Relaxed crystal structures

LaInS3 (Pnma), relaxed in r2SCAN+rVV10:
{"group": "Pnma", "cell": {"a": 8.014, "b": 4.017, "c": 13.611}, "sites": [["La", "4c", 0.0945, 0.25, 0.1694], ["In", "4c", 0.3386, 0.25, 0.9412], ["S", "4c", 0.9748, 0.25, 0.3845], ["S", "4c", 0.1822, 0.25, 0.7822], ["S", "4c", 0.3493, 0.25, 0.511]]}

CsHS3 (P21), relaxed in r2SCAN+rVV10:
{"group": "P2_1", "cell": {"a": 4.771, "b": 8.258, "c": 7.565, "beta": 116.6}, "sites": [["Cs", "2a", 0.1551, 0, 0.2111], ["H", "2a", 0.3652, 0.4807, 0.2272], ["S", "2a", 0.0102, 0.8766, 0.6264], ["S", "2a", 0.205, 0.5713, 0.3101], ["S", "2a", 0.4025, 0.808, 0.8748]]}
